Relaxed structures from a DFT study of these cases:
- methoxo(methyl)bis(methylcyclopentadienyl)hafnium adsorbed on a full inhibitor layer of butanal (bound by butanal → C4H7O* + ½ H2; 4.0 per nm²) on bare W(110)
- the reaction Hf(MeCp)2Me(OMe) → C14H19HfO* + H* (by C-H scission; Hf(MeCp)2Me(OMe) = methoxo(methyl)bis(methylcyclopentadienyl)hafnium) at a full inhibitor layer of butanal (bound by butanal → C4H7O* + ½ H2; 4.0 per nm²) on bare W(110)
- the reaction [C4H7O]* + Hf(MeCp)2Me(OMe) → Me* + [C4H7O]Hf(MeCp)2(OMe)* (Hf(MeCp)2Me(OMe) = methoxo(methyl)bis(methylcyclopentadienyl)hafnium) at a full inhibitor layer of butanal (bound by butanal → C4H7O* + ½ H2; 4.0 per nm²) on bare W(110)
- the reaction Hf(MeCp)2Me(OMe) → Hf(MeCp)2(OMe)* + Me* (Hf(MeCp)2Me(OMe) = methoxo(methyl)bis(methylcyclopentadienyl)hafnium) at a full inhibitor layer of butanal (bound by butanal → C4H7O* + ½ H2; 4.0 per nm²) on bare W(110)
- methoxo(methyl)bis(methylcyclopentadienyl)hafnium adsorbed on a full inhibitor layer of butanal (bound by butanal → C4H7O* + ½ H2; 4.0 per nm²), less one molecule per cell, on bare W(110)
- the reaction [C4H7O]* + Hf(MeCp)2Me(OMe) → Me* + [C4H7O]Hf(MeCp)2(OMe)* (Hf(MeCp)2Me(OMe) = methoxo(methyl)bis(methylcyclopentadienyl)hafnium) at a full inhibitor layer of butanal (bound by butanal → C4H7O* + ½ H2; 4.0 per nm²), less one molecule per cell, on bare W(110)
- the reaction Hf(MeCp)2Me(OMe) → C14H19HfO* + H* (by C-H scission; Hf(MeCp)2Me(OMe) = methoxo(methyl)bis(methylcyclopentadienyl)hafnium) at a full inhibitor layer of butanal (bound by butanal → C4H7O* + ½ H2; 4.0 per nm²), less one molecule per cell, on bare W(110)
- the reaction Hf(MeCp)2Me(OMe) → Hf(MeCp)2(OMe)* + Me* (Hf(MeCp)2Me(OMe) = methoxo(methyl)bis(methylcyclopentadienyl)hafnium) at a full inhibitor layer of butanal (bound by butanal → C4H7O* + ½ H2; 4.0 per nm²), less one molecule per cell, on bare W(110)

They can include metastable forms and reference structures, such as a clean host or a free molecule. Learned potentials proposed many of the starting structures, and made any amorphous part.

A slab (C34H55HfO6W84), relaxed in r2SCAN+rVV10 with the first 42 atoms held:
180
Lattice="12.9382 0 0 -5.9863 11.47 0 0 0 30" pbc="T T F"
W 3.862 0.273 6
W 11.586 0.819 6
W 6.373 1.365 6
W 1.159 1.912 6
W 8.883 2.458 6
W 3.669 3.004 6
W -1.545 3.55 6
W 6.179 4.096 6
W 0.965 4.643 6
W 8.69 5.189 6
W 3.476 5.735 6
W -1.738 6.281 6
W 5.986 6.827 6
W 0.772 7.374 6
W 8.497 7.92 6
W 3.283 8.466 6
W -1.931 9.012 6
W 5.793 9.558 6
W 0.579 10.104 6
W -4.635 10.651 6
W 3.09 11.197 6
W 0 0 8.235
W 7.724 0.546 8.235
W 2.51 1.092 8.235
W 10.235 1.639 8.235
W 5.021 2.185 8.235
W -0.193 2.731 8.235
W 7.531 3.277 8.235
W 2.317 3.823 8.235
W 10.042 4.37 8.235
W 4.828 4.916 8.235
W -0.386 5.462 8.235
W 7.338 6.008 8.235
W 2.124 6.554 8.235
W -3.09 7.101 8.235
W 4.635 7.647 8.235
W -0.579 8.193 8.235
W 7.145 8.739 8.235
W 1.931 9.285 8.235
W -3.283 9.832 8.235
W 4.441 10.378 8.235
W -0.772 10.924 8.235
W 6.374 1.35 10.399
W 8.705 5.183 10.408
W 3.851 0.254 10.477
W 11.606 0.834 10.491
W 1.168 1.906 10.466
W 8.894 2.462 10.481
W 3.656 3.013 10.48
W -1.54 3.561 10.466
W 6.186 4.087 10.465
W 0.944 4.652 10.5
W 3.494 5.716 10.455
W -1.749 6.266 10.498
W 5.966 6.818 10.474
W 0.758 7.39 10.468
W 8.503 7.923 10.501
W 3.259 8.477 10.489
W -1.947 9.027 10.452
W 5.807 9.548 10.47
W 0.585 10.119 10.496
W -4.647 10.65 10.502
W 3.097 11.189 10.473
W 10.227 1.61 12.591
W 5.007 2.164 12.571
W 7.536 3.278 12.555
W 2.274 3.8 12.636
W 7.294 5.949 12.599
W -3.15 7.062 12.596
W 4.604 7.6 12.613
W -0.609 8.203 12.608
W -0.799 10.884 12.621
W 6.944 11.447 12.639
W 7.643 0.591 12.707
W 2.52 1.071 12.68
W -0.42 5.46 12.669
W 2.21 6.587 12.713
W 7.08 8.721 12.738
W 1.948 9.23 12.724
W 4.413 10.393 12.678
W -0.188 2.749 12.807
W 10.029 4.354 12.793
W 4.802 4.87 12.803
W -3.33 9.82 12.832
H -1.56 9.588 13.734
O -0.253 7.032 14.281
O 5.826 8.046 14.325
C 9.149 0.387 14.411
O 3.506 4.131 14.364
C 3.96 1.737 14.526
C 1.085 7.485 14.489
C 4.409 3.112 14.617
C -1.249 4.084 14.578
C 6.323 5.645 14.591
C 6.762 7.038 14.556
O 7.828 0.766 14.659
H 2.828 1.704 14.66
O 10.297 4.193 14.727
C 3.48 10.415 14.679
H 5.412 0.122 14.822
H 5.224 5.648 14.794
H 2.461 9.934 14.775
H 9.861 1.117 14.855
C 1.989 6.412 14.904
C -3.677 9.091 14.901
C -0.586 2.82 14.978
H -0.757 4.977 14.992
H -2.305 7.292 15.032
H 1.102 8.399 15.092
H 6.804 10.816 15.062
H 1.436 5.517 15.178
H 11.61 2.103 15.337
H 7.09 3.721 15.256
H 7.492 7.324 15.29
C 4.665 0.705 15.404
H 5.103 3.373 15.405
C -3.145 7.855 15.438
H 8.153 5.07 15.525
C 7.102 4.776 15.575
H 1.303 0.158 15.672
H 1.27 3.692 15.659
H 3.471 7.724 15.727
H -0.622 9.597 15.685
H -2.073 11.457 15.723
H 3.837 6.023 15.9
C 3.025 6.752 15.946
C -4.636 9.514 15.88
C -5.37 10.805 15.863
C 0.52 2.978 16.01
H 4.747 9.234 16.011
C 4.207 10.183 16.002
H 1.052 2.029 16.109
H 4.97 10.961 16.069
H 6.293 1.831 16.304
C 5.421 1.252 16.608
C -3.835 7.48 16.61
H -0.341 8.145 16.638
C -0.61 9.205 16.705
H 7.046 10.989 16.804
C 8.191 8.54 16.91
C 6.598 4.898 17.013
H 5.562 4.564 17.113
H 9.215 6.549 17.145
H 5.778 0.424 17.221
H 4.776 1.879 17.228
H 2.504 9.521 17.174
C 3.27 10.299 17.202
H 2.756 11.264 17.201
H -0.516 4.379 17.31
H 6.638 5.941 17.338
H 0.183 9.711 17.263
C -0.015 3.409 17.375
C 2.446 6.725 17.361
H 1.613 7.424 17.457
H 2.07 5.726 17.6
H 7.209 4.302 17.695
H 7.46 8.56 17.709
Hf -2.609 9.288 17.686
H 2.672 1.725 17.821
H -0.745 2.686 17.752
O -3.037 11.166 17.802
H 0.786 3.497 18.115
H 3.201 6.991 18.106
H 3.815 10.2 18.145
C 2.426 0.832 18.407
H 1.333 0.776 18.477
H -2.208 6.388 18.974
H -0.075 7.996 19.129
C -2.209 7.407 19.327
H 2.825 0.971 19.421
C -1.083 8.252 19.415
H 0.333 10.585 19.624
H 8.592 7.771 19.847
C -3.333 8.137 19.786
H 4.914 0.151 19.869
C -1.494 9.51 19.922
C -2.889 9.425 20.16
C -0.604 10.684 20.174
H -3.513 10.226 20.531
H -0.359 10.766 21.236

A slab (C20H35O5W84), relaxed in r2SCAN+rVV10 with the first 42 atoms held:
144
Lattice="12.9382 0 0 -5.9863 11.47 0 0 0 25" pbc="T T F"
W 3.862 0.273 6
W 11.586 0.819 6
W 6.373 1.365 6
W 1.159 1.912 6
W 8.883 2.458 6
W 3.669 3.004 6
W -1.545 3.55 6
W 6.179 4.096 6
W 0.965 4.643 6
W 8.69 5.189 6
W 3.476 5.735 6
W -1.738 6.281 6
W 5.986 6.827 6
W 0.772 7.374 6
W 8.497 7.92 6
W 3.283 8.466 6
W -1.931 9.012 6
W 5.793 9.558 6
W 0.579 10.104 6
W -4.635 10.651 6
W 3.09 11.197 6
W 0 0 8.235
W 7.724 0.546 8.235
W 2.51 1.092 8.235
W 10.235 1.639 8.235
W 5.021 2.185 8.235
W -0.193 2.731 8.235
W 7.531 3.277 8.235
W 2.317 3.823 8.235
W 10.042 4.37 8.235
W 4.828 4.916 8.235
W -0.386 5.462 8.235
W 7.338 6.008 8.235
W 2.124 6.554 8.235
W -3.09 7.101 8.235
W 4.635 7.647 8.235
W -0.579 8.193 8.235
W 7.145 8.739 8.235
W 1.931 9.285 8.235
W -3.283 9.832 8.235
W 4.441 10.378 8.235
W -0.772 10.924 8.235
W 6.377 1.348 10.415
W 8.701 5.173 10.411
W -1.957 9.032 10.431
W 3.862 0.272 10.471
W 11.601 0.826 10.488
W 1.171 1.918 10.466
W 8.885 2.459 10.479
W 3.657 3.017 10.492
W -1.534 3.564 10.465
W 6.187 4.082 10.484
W 0.954 4.657 10.505
W 3.498 5.716 10.472
W -1.748 6.271 10.494
W 5.971 6.816 10.484
W 0.75 7.387 10.461
W 8.493 7.903 10.475
W 3.263 8.47 10.489
W 5.797 9.541 10.474
W 0.58 10.117 10.485
W -4.653 10.655 10.484
W 3.083 11.197 10.462
W 10.251 1.633 12.565
W 5.041 2.154 12.607
W 7.548 3.249 12.578
W 7.329 5.955 12.61
W -3.137 7.115 12.582
W -0.671 8.23 12.639
W 1.89 9.224 12.639
W -3.316 9.822 12.607
W -0.797 10.897 12.617
W 6.952 11.458 12.637
W 2.518 1.068 12.677
W 2.317 3.815 12.663
W -0.381 5.476 12.661
W 2.221 6.572 12.734
W 4.625 7.63 12.659
W 7.102 8.744 12.719
W 4.4 10.383 12.722
W 7.701 0.525 12.776
W -0.182 2.755 12.802
W 10.04 4.368 12.786
W 4.84 4.887 12.789
O -0.179 7.138 14.287
C 9.505 0.386 14.442
O 3.593 4.036 14.381
C 1.166 7.629 14.433
O 5.961 8.048 14.356
C 3.905 1.612 14.547
H 2.761 1.647 14.624
C -1.18 4.147 14.554
C 6.404 5.656 14.646
C 6.878 7.036 14.627
O 8.14 0.487 14.696
H 10.011 1.372 14.671
C 4.419 2.956 14.675
O 10.373 4.279 14.716
H 5.307 5.661 14.846
H -0.931 11.217 14.833
H -0.665 5.052 14.92
C 2.086 6.595 14.934
C 4.266 10.681 14.911
C -0.533 2.891 14.981
H 1.196 8.601 14.961
H 12.185 0.14 15.19
H 7.134 3.694 15.228
H 1.541 5.725 15.305
C 4.481 0.499 15.43
H 11.653 2.206 15.369
H 7.632 7.337 15.352
H 3.594 9.977 15.41
H 5.13 3.186 15.458
H 3.73 7.863 15.519
H 1.412 3.641 15.563
C 7.166 4.735 15.593
H 8.224 5.008 15.57
C 5.522 10.921 15.73
H 6.066 9.978 15.814
H -2.346 11.389 15.825
C 3.148 7.028 15.919
C 0.617 3.007 15.969
H 1.063 2.012 16.089
H 3.852 6.2 16.051
H 6.302 1.425 16.167
C 5.404 0.942 16.555
C 6.644 4.8 17.028
C 11.21 0.01 17.12
H 5.727 0.076 17.134
H 10.667 0.957 17.061
H 5.589 4.515 17.087
H 4.89 1.631 17.231
H -0.251 4.546 17.237
H 1.88 8.249 17.202
C 0.173 3.543 17.33
C 2.567 7.402 17.283
H 6.729 5.817 17.419
H 12.127 0.182 17.69
H 7.21 4.136 17.683
H 2.011 6.565 17.712
H 4.601 10.781 17.684
H -0.594 2.901 17.768
H 1.012 3.596 18.028
H 3.357 7.68 17.984

A slab (C34H55HfO6W84), relaxed in r2SCAN+rVV10 with the first 42 atoms held:
180
Lattice="12.9382 0 0 -5.9863 11.47 0 0 0 30" pbc="T T F"
W 3.862 0.273 6
W 11.586 0.819 6
W 6.373 1.365 6
W 1.159 1.912 6
W 8.883 2.458 6
W 3.669 3.004 6
W -1.545 3.55 6
W 6.179 4.096 6
W 0.965 4.643 6
W 8.69 5.189 6
W 3.476 5.735 6
W -1.738 6.281 6
W 5.986 6.827 6
W 0.772 7.374 6
W 8.497 7.92 6
W 3.283 8.466 6
W -1.931 9.012 6
W 5.793 9.558 6
W 0.579 10.104 6
W -4.635 10.651 6
W 3.09 11.197 6
W 0 0 8.235
W 7.724 0.546 8.235
W 2.51 1.092 8.235
W 10.235 1.639 8.235
W 5.021 2.185 8.235
W -0.193 2.731 8.235
W 7.531 3.277 8.235
W 2.317 3.823 8.235
W 10.042 4.37 8.235
W 4.828 4.916 8.235
W -0.386 5.462 8.235
W 7.338 6.008 8.235
W 2.124 6.554 8.235
W -3.09 7.101 8.235
W 4.635 7.647 8.235
W -0.579 8.193 8.235
W 7.145 8.739 8.235
W 1.931 9.285 8.235
W -3.283 9.832 8.235
W 4.441 10.378 8.235
W -0.772 10.924 8.235
W 6.389 1.36 10.444
W -1.551 3.548 10.448
W 0.757 7.378 10.448
W -1.949 9.003 10.448
W 5.799 9.547 10.448
W 3.092 11.199 10.449
W 3.873 0.275 10.463
W 11.604 0.813 10.489
W 1.173 1.904 10.461
W 8.873 2.458 10.49
W 3.66 3.004 10.484
W 6.184 4.088 10.515
W 0.955 4.641 10.465
W 8.671 5.182 10.482
W 3.478 5.717 10.47
W -1.757 6.284 10.478
W 5.964 6.823 10.479
W 8.485 7.898 10.492
W 3.29 8.463 10.478
W 0.574 10.106 10.477
W -4.644 10.654 10.478
W 0.025 0.012 12.636
W 10.247 1.612 12.562
W 5.008 2.145 12.64
W 2.274 3.827 12.635
W -0.381 5.451 12.552
W 4.652 7.619 12.622
W 7.127 8.705 12.644
W 1.946 9.27 12.566
W -3.283 9.871 12.597
W -0.768 10.89 12.602
W 2.534 1.062 12.688
W 7.537 3.281 12.724
W 10.07 4.332 12.731
W 4.739 4.94 12.709
W 2.097 6.584 12.741
W -3.141 7.119 12.673
W 7.73 0.512 12.75
W -0.162 2.708 12.783
W 7.329 5.95 12.759
W -0.615 8.155 12.778
W 4.454 10.336 12.751
O 3.54 4.179 14.315
C -4.075 8.685 14.275
C 9.514 0.392 14.434
C -1.092 4.233 14.444
C 1.168 8.062 14.44
H 10.033 1.393 14.63
C 3.91 1.739 14.607
C 4.371 3.112 14.631
O 8.159 0.482 14.701
H 2.774 1.66 14.682
H 7.106 2.573 14.73
O 10.49 4.352 14.687
C 7.066 4.791 14.74
H -0.559 5.215 14.652
O -0.189 8.189 14.706
H 7.819 8.612 14.692
H 1.711 9.04 14.657
H -0.22 10.908 14.65
H -3.562 7.823 14.751
H -3.644 9.579 14.781
C 1.907 6.88 14.916
C 4.302 10.711 14.925
C -0.374 3.059 14.96
C 7.972 5.928 14.997
H 12.224 0.19 15.124
H 8.651 3.383 15.135
H 6.071 5.017 15.135
H 8.995 5.597 15.139
H -1.843 10.308 15.222
C 7.569 3.452 15.263
H 1.202 6.154 15.332
H -1.096 2.355 15.38
H 5.057 3.383 15.424
C -1.007 10.963 15.448
H 1.508 3.967 15.505
H 3.765 7.823 15.498
H 3.655 10.01 15.457
C 4.602 0.929 15.711
C 5.565 11.006 15.714
H -2.193 6.667 15.805
C 0.768 3.285 15.933
C 3.034 7.108 15.905
H 6.121 10.076 15.868
H 5.53 1.453 15.952
H 3.574 6.164 16.034
O 7.597 6.831 15.954
H 1.288 2.33 16.081
H -0.462 10.529 16.291
H -4.274 11.116 16.336
H 3.981 0.988 16.615
C 7.287 3.232 16.752
H 10.685 1.125 16.926
C -2.396 6.755 16.863
H 6.227 3.303 17
C 11.266 0.208 17.057
H 7.651 2.25 17.064
H 2.013 8.581 17.134
H -0.193 4.798 17.167
C 2.483 7.598 17.245
C 0.294 3.826 17.282
H 7.807 4.001 17.326
H -1.813 8.845 17.281
C -4.091 10.649 17.316
H 9.826 4.721 17.394
O -4.688 9.4 17.382
H 5.522 5.903 17.471
H -3.004 10.59 17.462
H 12.19 0.471 17.578
H 1.712 6.912 17.608
C -2.18 7.898 17.648
H -0.433 3.151 17.742
C -2.885 5.729 17.707
Hf 8.232 7.481 17.734
H 5.309 8.557 17.744
H 4.698 11.013 17.703
H 1.13 3.95 17.975
H 3.254 7.673 18.013
H -4.494 11.325 18.083
C 5.961 6.491 18.262
C 5.849 7.893 18.403
C -2.943 6.247 19.021
C -2.529 7.606 18.992
C 6.826 6.019 19.267
H 6.609 10.418 19.282
H 7.127 4.994 19.422
C 6.611 8.296 19.531
H 9.688 5.706 19.903
H -2.644 9.554 19.898
C 7.226 7.138 20.05
C 6.719 9.68 20.075
C -2.373 8.528 20.158
H -1.334 8.543 20.5
H 7.678 9.845 20.569
H 5.933 9.864 20.813
H 7.872 7.109 20.915
H -2.99 8.219 21.003

A slab (C34H55HfO6W84), relaxed in r2SCAN+rVV10 with the first 42 atoms held:
180
Lattice="12.9382 0 0 -5.9863 11.47 0 0 0 30" pbc="T T F"
W 3.862 0.273 6
W 11.586 0.819 6
W 6.373 1.365 6
W 1.159 1.912 6
W 8.883 2.458 6
W 3.669 3.004 6
W -1.545 3.55 6
W 6.179 4.096 6
W 0.965 4.643 6
W 8.69 5.189 6
W 3.476 5.735 6
W -1.738 6.281 6
W 5.986 6.827 6
W 0.772 7.374 6
W 8.497 7.92 6
W 3.283 8.466 6
W -1.931 9.012 6
W 5.793 9.558 6
W 0.579 10.104 6
W -4.635 10.651 6
W 3.09 11.197 6
W 0 0 8.235
W 7.724 0.546 8.235
W 2.51 1.092 8.235
W 10.235 1.639 8.235
W 5.021 2.185 8.235
W -0.193 2.731 8.235
W 7.531 3.277 8.235
W 2.317 3.823 8.235
W 10.042 4.37 8.235
W 4.828 4.916 8.235
W -0.386 5.462 8.235
W 7.338 6.008 8.235
W 2.124 6.554 8.235
W -3.09 7.101 8.235
W 4.635 7.647 8.235
W -0.579 8.193 8.235
W 7.145 8.739 8.235
W 1.931 9.285 8.235
W -3.283 9.832 8.235
W 4.441 10.378 8.235
W -0.772 10.924 8.235
W 6.391 1.366 10.444
W -1.55 3.548 10.447
W 0.757 7.379 10.45
W -1.95 9.002 10.447
W 5.8 9.544 10.449
W 3.091 11.198 10.448
W 3.871 0.272 10.465
W 11.602 0.811 10.486
W 1.167 1.907 10.46
W 8.873 2.457 10.488
W 3.657 3.005 10.491
W 6.179 4.085 10.517
W 0.955 4.645 10.467
W 8.671 5.178 10.481
W 3.477 5.717 10.469
W -1.755 6.285 10.479
W 5.967 6.822 10.475
W 8.485 7.897 10.494
W 3.289 8.461 10.479
W 0.574 10.108 10.478
W -4.646 10.65 10.475
W -0.381 5.455 12.55
W 0.019 0.006 12.634
W 10.251 1.611 12.56
W 2.28 3.85 12.646
W 4.656 7.611 12.619
W 7.134 8.701 12.649
W 1.943 9.268 12.568
W -3.276 9.866 12.607
W -0.772 10.901 12.59
W 7.733 0.505 12.744
W 2.494 1.058 12.675
W 4.999 2.122 12.652
W 7.533 3.275 12.734
W 10.068 4.332 12.731
W 4.751 4.952 12.698
W -3.134 7.115 12.668
W -0.165 2.708 12.781
W 7.331 5.944 12.761
W 2.1 6.58 12.758
W -0.617 8.169 12.791
W 4.46 10.332 12.75
O 3.635 4.094 14.293
C -4.05 8.665 14.291
C 9.537 0.379 14.426
C -1.101 4.237 14.439
C 1.151 8.071 14.449
H 2.56 1.88 14.536
H 10.057 1.38 14.625
C 3.69 1.673 14.57
C 4.371 2.946 14.641
H -0.573 5.224 14.642
O 8.184 0.466 14.689
H 7.152 2.522 14.652
O 10.483 4.353 14.689
C 7.025 4.74 14.73
H -3.547 7.782 14.745
O -0.205 8.209 14.718
H 7.85 8.608 14.721
H 1.701 9.041 14.674
H -3.573 9.536 14.803
C 1.871 6.873 14.927
H -0.559 10.744 14.856
C 4.321 10.699 14.924
C -0.37 3.072 14.959
C 7.91 5.897 14.996
H 8.661 3.394 15.117
H 6.018 4.925 15.116
H 8.935 5.572 15.146
H 12.233 0.184 15.178
C 7.575 3.409 15.222
H 1.144 6.16 15.322
H -1.084 2.361 15.381
H 3.664 9.995 15.439
H 5.017 3.138 15.491
H 1.51 3.992 15.506
H 3.713 7.797 15.585
H -2.815 11.369 15.608
C 3.949 0.66 15.681
H 6.139 0.663 15.696
C 5.563 10.993 15.745
C -0.689 11.445 15.707
C 0.763 3.318 15.939
H -2.281 6.602 15.857
H 6.116 10.063 15.911
O 7.523 6.793 15.953
C 2.961 7.087 15.96
H 1.28 2.366 16.113
H 3.489 6.139 16.108
H 3.789 1.171 16.642
H -0.597 10.8 16.586
C 7.281 3.088 16.69
H 10.647 1.107 16.937
H 6.217 3.035 16.922
C -2.492 6.691 16.913
H -4.647 11.184 16.851
H 7.736 2.132 16.957
C 11.211 0.181 17.084
H -0.215 4.85 17.137
H 1.897 8.564 17.147
C 0.277 3.883 17.273
H 7.715 3.872 17.312
C 2.35 7.576 17.275
H -1.976 8.801 17.32
H 9.788 4.637 17.448
H 5.542 5.575 17.417
H 1.554 6.897 17.593
O 8.062 9.278 17.55
H 12.109 0.424 17.657
H -0.45 3.212 17.74
C -2.313 7.844 17.693
H 5.137 8.205 17.714
C -4.328 10.543 17.683
H -3.23 10.517 17.684
H 4.602 10.984 17.687
C 9.984 5.653 17.757
Hf 8.109 7.343 17.783
H 1.107 4.024 17.97
H 3.08 7.635 18.083
C 5.911 6.18 18.23
C 5.694 7.57 18.386
H -4.651 11.024 18.617
C -2.655 7.543 19.039
C -3.028 6.174 19.07
C 6.775 5.758 19.257
H 6.247 10.127 19.331
H 7.146 4.755 19.41
C 6.382 8.006 19.547
H 9.62 5.628 19.955
H -2.897 9.473 19.964
C 7.069 6.89 20.068
C 6.36 9.383 20.118
C -2.546 8.468 20.208
H -1.505 8.557 20.532
H 7.273 9.603 20.674
H 5.519 9.497 20.808
H 7.687 6.895 20.954
H -3.123 8.106 21.059
